Relaxed structures from a DFT study of the As vacancy at the coherent twin boundary on (111) in InAs (F-43m)

They can include metastable forms and reference structures, such as a clean host or a free molecule. Learned potentials proposed many of the starting structures, and made any amorphous part.

A guest at one site (As119In120, charge +1), relaxed in r2SCAN:
239
Lattice="12.9594 -7.4821 0 0 14.9643 0 0 0 35.287" pbc="T T T"
In 8.633 0.002 -0.001
In 4.315 7.488 -0.001
As 12.947 -7.474 2.639
As 6.468 -3.734 2.641
As 10.788 -3.734 2.64
As 4.307 0.007 2.638
As 8.622 0.006 2.648
As 12.945 0.011 2.639
As 2.147 3.75 2.638
As 6.464 3.749 2.639
As 10.786 3.749 2.638
As 4.307 7.495 2.648
As 8.628 7.489 2.64
As 2.148 11.231 2.638
In 8.628 -4.98 3.519
In 12.948 -4.98 3.519
In 2.147 -1.239 3.516
In 6.46 -1.242 3.529
In 10.787 -1.239 3.521
In 4.304 2.501 3.52
In 8.625 2.505 3.519
In 12.947 2.506 3.52
In 2.144 6.244 3.519
In 6.468 6.243 3.521
In 10.787 6.242 3.519
In 4.307 9.992 3.529
As 8.62 -4.976 6.166
As 12.94 -4.977 6.169
As 2.135 -1.232 6.166
As 6.444 -1.241 6.181
As 10.78 -1.237 6.17
As 4.294 2.502 6.169
As 8.618 2.513 6.167
As 12.941 2.514 6.169
As 2.133 6.245 6.167
As 6.462 6.249 6.17
As 10.781 6.248 6.169
As 4.297 10.006 6.181
In 8.614 -2.481 7.047
In 6.461 1.26 7.044
In 10.779 1.263 7.038
In 4.297 5 7.038
In 2.14 8.741 7.044
In 6.456 8.747 7.047
In 10.78 -6.223 7.051
In 4.276 -2.467 7.095
In 12.937 -2.488 7.062
In 2.134 1.255 7.06
In 8.625 5.007 7.062
In 12.941 5.008 7.06
As 10.767 -6.216 9.711
As 8.601 -2.479 9.705
As 12.928 -2.498 9.726
As 2.13 1.262 9.726
As 6.455 1.263 9.701
As 10.772 1.266 9.695
As 4.29 5.003 9.695
As 8.628 5.019 9.726
As 12.932 5.007 9.726
As 2.134 8.743 9.701
As 6.448 8.756 9.705
As 4.235 -2.445 9.77
In 8.608 -4.97 10.593
In 12.926 -4.999 10.615
In 6.44 -1.231 10.579
In 10.765 -1.228 10.562
In 4.298 2.512 10.574
In 8.613 2.514 10.571
In 12.933 2.504 10.574
In 2.129 6.248 10.571
In 6.447 6.255 10.562
In 10.793 6.269 10.615
In 4.286 10.002 10.579
In 2.065 -1.193 10.704
As 8.63 -4.982 13.236
As 6.43 -1.231 13.229
As 10.757 -1.206 13.207
As 4.302 2.504 13.223
As 8.614 2.519 13.222
As 12.943 2.506 13.223
As 2.125 6.246 13.221
As 6.424 6.253 13.207
As 4.281 10.012 13.229
As 12.915 -5.009 13.277
As 10.797 6.286 13.277
As 1.953 -1.126 13.402
In 6.467 -3.734 14.082
In 10.785 -3.684 14.093
In 4.245 0.002 14.067
In 8.596 0.025 14.089
In 12.926 0.011 14.092
In 2.128 3.739 14.055
In 6.455 3.765 14.092
In 10.785 3.771 14.055
In 4.276 7.507 14.089
In 8.584 7.467 14.093
In 2.121 11.287 14.067
In 12.741 -7.355 14.578
As 10.826 -3.813 16.729
As 6.488 -3.746 16.734
As 4.363 -0.034 16.728
As 8.656 -0.046 16.737
As 6.491 3.732 16.743
As 10.741 3.715 16.718
As 2.153 3.804 16.718
As 0.014 7.476 16.743
As 4.367 7.491 16.737
As 8.715 7.494 16.73
As 2.211 11.203 16.728
In 11.159 -6.443 17.233
In 8.671 -2.554 17.628
In 12.916 -2.496 17.64
In 6.534 1.242 17.643
In 10.801 1.205 17.637
In 4.356 5.007 17.637
In 8.619 5.026 17.641
In 2.191 8.685 17.643
In 6.547 8.731 17.628
In 4.353 -2.513 17.679
In 2.523 1.465 17.771
In 12.951 4.563 17.772
As 10.898 -6.292 20.002
As 4.376 -2.527 20.302
As 8.684 -2.521 20.265
As 2.169 1.229 20.328
As 6.511 1.227 20.281
As 10.821 1.235 20.278
As 0.022 4.975 20.277
As 4.34 4.975 20.278
As 8.661 4.974 20.277
As 2.193 8.712 20.282
As 6.525 8.703 20.265
As 0.02 12.471 20.328
In 8.746 -5.05 21.046
In 12.914 -5.01 21.129
In 10.795 6.283 21.129
In 2.229 -1.288 21.17
In 6.537 -1.268 21.173
In 10.827 -1.262 21.166
In 4.37 2.491 21.185
In 8.666 2.485 21.17
In 2.179 6.215 21.17
In 6.505 6.217 21.166
In 0.027 9.933 21.185
In 4.366 9.936 21.173
As 8.695 -5.021 23.716
As 2.177 -1.258 23.803
As 6.511 -1.264 23.806
As 10.819 -1.261 23.804
As 0.011 2.476 23.772
As 4.339 2.477 23.815
As 8.658 2.483 23.806
As 2.178 6.224 23.805
As 6.5 6.224 23.804
As 10.82 6.234 23.772
As 0.024 9.967 23.816
As 4.35 9.957 23.806
In 6.536 -3.775 24.654
In 10.814 -3.761 24.681
In 0.011 -0.007 24.687
In 4.345 -0.023 24.696
In 8.665 -0.01 24.7
In 2.166 3.726 24.68
In 6.501 3.734 24.699
In 10.815 3.742 24.68
In 0.016 7.465 24.699
In 4.34 7.464 24.7
In 8.664 7.478 24.681
In 2.191 11.211 24.696
As 6.506 -3.756 27.313
As 10.811 -3.751 27.333
As 0.013 -0.008 27.336
As 4.336 -0.011 27.343
As 8.655 -0.005 27.347
As 2.168 3.729 27.332
As 6.491 3.733 27.346
As 10.813 3.739 27.332
As 0.012 7.475 27.346
As 4.332 7.471 27.347
As 8.654 7.477 27.333
As 2.177 11.215 27.343
In 8.655 -4.997 28.228
In 2.173 -1.254 28.226
In 6.497 -1.265 28.218
In 10.812 -1.258 28.226
In 0.01 2.486 28.224
In 4.329 2.486 28.225
In 8.656 2.491 28.226
In 2.171 6.223 28.226
In 6.495 6.23 28.226
In 10.811 6.231 28.224
In 0.012 9.973 28.225
In 4.344 9.97 28.217
As 8.644 -4.991 30.869
As 6.484 -1.254 30.862
As 10.804 -1.252 30.868
As 2.164 -1.25 30.868
As 0.004 2.491 30.866
As 4.323 2.492 30.868
As 8.646 2.492 30.868
As 2.164 6.23 30.868
As 6.486 6.233 30.868
As 10.803 6.233 30.866
As 0.004 9.974 30.868
As 4.328 9.975 30.862
In 4.324 -2.497 31.75
In 6.484 1.242 31.746
In 2.166 8.728 31.746
In 10.804 -6.237 31.752
In 8.643 -2.496 31.754
In 2.163 1.245 31.751
In 10.803 1.243 31.753
In 0.004 4.985 31.753
In 4.325 4.987 31.753
In 8.644 4.986 31.753
In 6.483 8.727 31.754
In 0.003 12.469 31.751
As 10.795 -6.233 34.397
As 4.316 -2.492 34.395
As 8.635 -2.491 34.399
As 12.955 -2.491 34.398
As 2.156 1.25 34.396
As 6.476 1.249 34.394
As 10.793 1.248 34.398
As 4.316 4.993 34.398
As 8.635 4.99 34.398
As 12.955 4.991 34.396
As 2.157 8.732 34.394
As 6.475 8.732 34.399
In 12.955 -7.479 35.279
In 6.475 -3.738 35.281
In 10.795 -3.738 35.28
In 4.316 0.003 35.277
In 12.955 0.005 35.278
In 2.156 3.744 35.278
In 6.474 3.743 35.278
In 10.795 3.744 35.278
In 8.635 7.485 35.28
In 2.156 11.226 35.277
